Relaxed structures: amorphous Si50Mg28Al22 oxide

A learned potential made each cell by melting and quenching, and DFT then relaxed it at 0 K.

A cell of the glass, with its volume free (Al8Mg11O61Si19), relaxed in r2SCAN+rVV10:
99
Lattice="10.6505 0 0 0 10.6505 0 0 0 10.6505" pbc="T T T"
O 5.611 7.341 0.003
Si 5.234 3.278 0.138
O 6.755 2.791 0.172
O 10.52 6.738 0.283
O 5.942 10.344 0.371
O 1.907 2.811 0.607
O 4.944 4.808 0.557
O 8.237 5.648 0.579
Al 5.019 8.865 0.648
O 10.634 1.094 0.82
Si 2.969 1.551 0.817
O 9.693 9.368 0.77
Mg 0.785 8.323 0.919
O 10.001 3.688 0.985
O 4.456 2.188 1.087
Si 0.417 2.57 1.336
Si 9.711 0.06 1.732
Mg 6.568 1.144 1.675
Mg 9.866 5.602 1.857
O 2.612 0.559 1.984
O 8.332 0.68 2.052
O 4.614 8.521 2.333
O 3.133 6.2 2.484
O 1.927 8.492 2.636
Si 3.315 7.769 2.936
O 0.725 2.289 2.967
O 0.796 4.739 2.972
O 0.04 10.314 3.038
O 6.414 3.851 3.156
Al 1.494 0.687 3.319
O 5.878 0.473 3.361
Si 2.294 5.112 3.381
O 8.508 5.55 3.474
O 10.37 7.155 3.484
O 3.23 3.795 3.579
O 8.979 3.084 3.897
Si 7.787 4.151 3.958
Mg 5.479 9.262 4.018
Al 4.945 3.904 4.083
Mg 0.574 8.73 4.105
Al 10.649 3.532 4.21
Si 9.589 6.244 4.539
O 6.745 7.974 4.508
O 3.74 7.778 4.579
O 2.294 0.562 4.841
Si 5.789 1.037 4.872
O 4.81 2.378 4.916
O 2.246 5.761 4.897
O 4.841 5.311 5.233
Mg 2.819 2.424 5.316
O 10.329 5.022 5.316
O 7.383 4.359 5.546
Si 3.628 6.382 5.476
O 7.159 1.468 5.592
O 0.83 2.762 5.614
O 5.064 10.431 5.625
O 8.938 7.037 5.76
Si 7.568 7.93 5.837
O 0.39 8.99 6.088
O 9.896 0.698 6.185
O 8.202 9.383 6.256
Mg 3.346 10.649 6.416
Al 7.66 2.847 6.458
Si 9.699 9.822 6.598
Si 10.583 2.026 6.812
Mg 6.141 5.283 6.875
O 9.3 3.033 7.105
O 3.534 6.536 7.072
O 6.802 7.172 7.058
O 3.629 2.008 7.229
Mg 10.445 4.914 7.372
O 6.206 3.254 7.478
Al 0.996 8.745 7.939
O 2.566 9.707 7.93
Si 5.014 2.309 8.047
O 1.815 4.553 8.031
O 1.163 7.015 8.04
O 0.806 1.768 8.093
Si 2.435 6.033 8.233
O 10 9.474 8.185
O 5.633 0.96 8.636
O 6.02 9.078 8.748
Mg 2.289 2.734 8.759
O 5.871 5.785 8.836
Al 6.653 7.47 8.822
O 9.298 5.228 8.935
O 4.397 3.153 9.343
Si 6.436 10.457 9.429
O 8.018 0.046 9.467
O 8.37 7.722 9.512
O 3.319 6.164 9.608
Si 2.583 9.92 9.579
Al 9.125 9.399 9.741
O 1.147 9.208 9.823
O 2.846 0.862 9.959
Si 4.866 5.999 10.108
Si 9.167 6.346 10.11
Mg 8.4 3.839 10.514
O 3.546 9.059 10.478

A cell of the glass, with its volume free (Al8Mg10O60Si19), relaxed in r2SCAN+rVV10:
97
Lattice="10.5898 0 0 0 10.5898 0 0 0 10.5898" pbc="T T T"
O 10.396 0.397 0.085
O 8.065 8.98 0.113
O 4.899 2.872 0.176
O 8.175 3.838 0.212
O 9.591 6.1 0.515
O 1.558 5.642 0.592
O 2.868 0.589 0.744
Si 8.167 5.347 0.692
Mg 6.499 7.884 0.734
Mg 1.135 1.558 1.069
Mg 2.996 7.404 1.189
Mg 8.681 0.003 1.26
O 1.085 7.95 1.409
O 6.965 0.822 1.748
O 9.667 2.083 1.718
Si 4.446 3.041 1.698
Al 0.229 6.301 1.733
O 2.899 3.61 1.81
O 4.169 8.826 1.868
O 7.703 5.42 2.279
Al 3.695 10.496 2.293
O 5.354 4.142 2.399
O 5.412 6.795 2.361
O 4.542 1.623 2.471
O 0.42 4.26 2.675
Si 6.184 5.457 2.842
O 7.116 8.656 2.773
O 9.633 9.63 2.888
Si 10.277 2.754 3.013
Si 2.057 4.377 2.968
Al 0.539 8.58 3.007
Si 6.189 0.899 3.136
O 1.115 1.891 3.121
O 2.299 5.999 3.216
O 10.2 6.971 3.192
Al 5.373 8.485 3.243
O 2.099 10.188 3.157
O 5.118 10.284 3.558
Si 8.256 9.315 3.766
O 7.63 0.23 4.157
Si 1.614 0.719 4.244
O 6.408 2.246 4.153
O 9.441 2.694 4.359
O 2.425 3.845 4.4
O 6.223 5.303 4.461
O 1.411 8.075 4.55
Si 2.045 6.623 4.806
O 2.894 1.375 5.029
Al 7.989 1.874 4.987
O 5.394 7.999 4.985
O 8.487 8.339 5.019
Mg 9.9 6.941 5.075
Al 5.93 3.693 5.165
O 0.458 0.436 5.254
Mg 7.128 6.952 5.512
Si 2.954 2.895 5.599
O 3.422 6.478 5.622
O 0.926 5.826 5.73
O 4.429 3.36 5.886
O 8.637 5.796 5.934
O 7.443 3.421 6.025
Si 4.629 7.357 6.281
Mg 10.583 1.883 6.429
O 8.594 1.217 6.461
O 1.768 3.156 6.718
Si 8.402 4.495 6.831
O 5.838 6.539 7.019
O 9.864 3.761 7.06
Al 0.813 4.643 7.061
O 3.952 8.32 7.397
Si 8.613 0.811 7.984
O 10.296 0.702 8.121
O 7.648 4.864 8.206
O 8.03 9.95 8.263
O 5.37 3.509 8.363
O 8.157 7.405 8.41
O 0.93 5.37 8.688
Al 6.729 6.414 8.669
O 3.402 1.728 8.963
Si 4.146 8.327 9.026
O 8.189 1.878 9.081
O 1.869 10.24 9.087
Si 8.535 8.713 9.189
O 10.265 8.793 9.174
Si 4.185 3.119 9.29
Mg 6.979 3.373 9.346
Si 0.301 10.325 9.294
O 3.088 4.281 9.52
O 5.52 7.613 9.462
O 4.373 9.885 9.505
Si 3.189 0.342 9.745
Mg 0.926 7.246 9.813
O 2.878 7.672 9.796
Si 1.561 4.512 9.975
O 0.808 3.129 10.341
Mg 9.503 2.556 10.408
O 6.978 6.092 10.488

A cell of the glass, with its volume free (Al10Mg11O64Si19), relaxed in r2SCAN+rVV10:
104
Lattice="10.9263 0 0 0 10.9263 0 0 0 10.9263" pbc="T T T"
O 10.303 4.084 0.001
O 1.015 2.013 0.123
Mg 4.181 6.58 0.068
O 10.477 6.77 0.091
O 6.87 3.596 0.287
Si 9.523 5.464 0.293
Si 10.452 2.535 0.508
O 5.996 6.536 0.844
O 6.05 1.056 0.873
Si 5.439 10.501 1.066
O 6.641 9.418 1.15
Si 6.378 2.58 1.4
Al 8.317 9.863 1.359
O 2.034 9.862 1.492
Mg 3.342 4.28 1.706
O 8.872 5.367 1.774
O 3.372 6.225 1.823
O 10.127 2.442 2.094
O 5.028 3.145 2.126
O 8.837 0.197 2.337
Mg 6.65 7.553 2.266
O 8.576 8.358 2.26
O 4.574 10.294 2.422
O 7.497 2.468 2.573
Si 8.894 1.69 2.907
O 0.07 9.061 2.963
Si 1.621 9.547 2.972
Si 8.606 5.545 3.337
Al 3.459 7.048 3.325
O 5.052 7.941 3.516
Si 9.645 8.428 3.477
O 3.089 3.753 3.611
O 7.139 6.066 3.657
Al 4.603 2.873 3.816
O 9.703 6.79 3.821
O 2.283 8.268 3.797
Si 5.07 9.58 3.811
O 1.281 5.483 4.1
O 6.583 9.995 4.072
O 1.809 10.74 4.13
O 4.067 1.32 4.197
O 9.389 4.436 4.225
O 9.073 1.7 4.504
Si 2.584 4.79 4.749
O 3.761 5.983 4.763
O 9.218 9.286 4.766
Al 10.705 5.667 4.883
Si 3.148 0.307 4.99
O 5.626 3.585 5.015
Mg 5.809 6.392 5.123
O 4.085 9.872 5.071
Al 7.584 9.434 5.35
Al 9.354 3.155 5.692
Mg 1.446 8.481 5.791
Mg 9.915 0.277 5.919
O 6.931 7.95 5.929
O 2.218 4.055 6.132
O 0.101 7.037 6.069
O 10.546 2.082 6.419
Si 6.275 3.068 6.404
O 10.199 4.803 6.444
O 2.755 0.84 6.463
O 7.817 3.452 6.492
O 6.111 1.475 6.698
O 0.392 9.905 6.703
O 7.908 10.54 6.661
Mg 1.448 2.285 6.776
O 6.097 6.024 7.203
Si 10.31 6.202 7.285
O 2.571 8.07 7.252
Al 7.257 7.327 7.52
Si 6.801 0.345 7.609
O 5.269 3.632 7.593
O 8.948 6.88 7.811
O 3.576 5.736 7.949
Mg 1.916 4.693 7.958
Si 5.115 5.127 8.133
O 5.456 10.461 8.128
Mg 3.523 0.424 8.239
Si 0.49 9.921 8.32
Si 3.252 7.327 8.43
O 0.446 5.915 8.493
O 1.776 2.919 8.607
O 10.251 0.104 8.694
O 7.153 8.401 8.933
O 7.646 0.71 8.955
O 1.926 10.295 8.968
O 4.619 7.831 9.076
O 10.881 8.535 9.069
Al 5.626 9.189 9.355
Si 9.044 0.366 9.722
O 5.354 5.277 9.692
Mg 8.941 7.981 9.7
Al 0.715 7.12 9.781
O 2.438 7.095 9.868
O 3.323 1.372 10.016
Si 2.288 2.62 10.126
O 8.273 5.853 10.255
O 8.893 9.911 10.623
O 9.349 1.624 10.669
O 4.636 9.973 10.673
O 2.812 3.958 10.835
Al 6.691 5.274 10.825
Mg 2.581 10.643 10.804

A cell of the glass, with its volume free (Al8Mg11O63Si20), relaxed in r2SCAN+rVV10:
102
Lattice="10.7852 0 0 0 10.7852 0 0 0 10.7852" pbc="T T T"
O 7.649 1.088 0.138
O 4.768 5.066 0.087
O 2.978 3.183 0.213
O 8.753 6.122 0.426
O 9.732 2.792 0.459
Si 10.2 9.422 0.643
Al 7.974 2.684 0.691
Si 10.321 6.529 0.726
Mg 0.926 3.659 0.833
O 5.203 7.485 1.067
O 5.22 2.635 1.244
O 0.318 5.357 1.425
Si 4.93 5.945 1.439
O 2.332 7.758 1.419
O 10.189 8.005 1.567
O 10.015 10.703 1.621
Mg 5.856 9.197 1.697
Mg 3.446 2.207 2.001
O 1.554 2.503 2.288
O 6.238 5.428 2.271
O 7.67 3.027 2.386
O 3.609 5.685 2.392
Si 2.563 6.916 2.704
Si 6.832 4.194 3.078
Si 10.384 10.744 3.187
O 6.422 10.086 3.271
O 0.893 9.833 3.389
O 4.098 1.277 3.596
Mg 6.181 1.308 3.573
O 1.216 6.51 3.579
Si 0.816 2.544 3.707
O 10.383 1.477 3.76
O 3.328 7.81 3.91
Mg 10.308 8.173 3.924
O 0.161 3.999 3.95
O 9.15 10.061 4.05
O 5.802 3.404 4.062
O 8.198 7.627 4.145
O 7.786 4.839 4.322
Al 7.015 8.963 4.485
Si 0.565 5.406 4.585
Mg 2.135 9.292 4.791
O 1.888 2.202 4.854
Si 3.309 1.418 5.018
O 9.979 6.173 5.02
Si 8.339 6.27 5.032
O 5.714 7.907 4.97
O 7.701 1.642 5.089
Si 4.308 7.205 5.122
O 4.376 5.594 5.172
Al 8.724 0.258 5.501
Al 4.951 3.992 5.541
Al 7.651 3.315 5.598
O 0.547 8.54 5.603
O 3.034 10.766 5.693
O 1.625 5.145 5.77
O 4.172 2.44 5.97
O 7.347 9.919 6.014
O 9.109 3.86 6.321
O 3.493 7.907 6.415
O 7.641 6.357 6.456
O 10.071 10.765 6.529
O 6.299 3.657 6.66
Si 10.729 9.309 6.901
Si 1.713 4.867 7.365
O 5.243 0.141 7.464
Si 6.567 9.989 7.494
Mg 5.352 2.14 7.612
O 9.701 8.344 7.645
Mg 3.294 10.333 7.599
Al 6.535 6.763 7.715
O 2.541 3.614 7.818
Si 9.49 4.113 7.825
O 0.146 4.895 7.835
O 4.876 6.19 7.762
Si 3.581 7.123 7.873
O 6.194 8.485 7.944
O 1.29 9.627 7.859
O 2.216 6.258 8.069
Mg 10.22 6.759 8.435
O 9.292 2.757 8.623
O 7.58 10.666 8.565
O 8.771 5.303 8.703
O 2.543 0.808 9.03
O 3.588 8.171 9.129
Al 2.634 2.58 9.271
O 4.622 2.782 9.27
Al 1.069 10.648 9.276
O 6.804 6.531 9.48
O 10.374 0.665 9.564
O 0.91 2.932 9.74
Si 10.254 2.216 9.818
Mg 5.509 8.036 9.918
Si 7.832 5.434 10.079
O 0.265 6.931 10.119
Si 7.618 10.456 10.196
Mg 1.964 7.899 10.367
O 7.285 3.998 10.508
O 8.839 9.406 10.549
O 0.85 9.521 10.632
O 6.261 9.674 10.673
Si 4.622 3.429 10.762
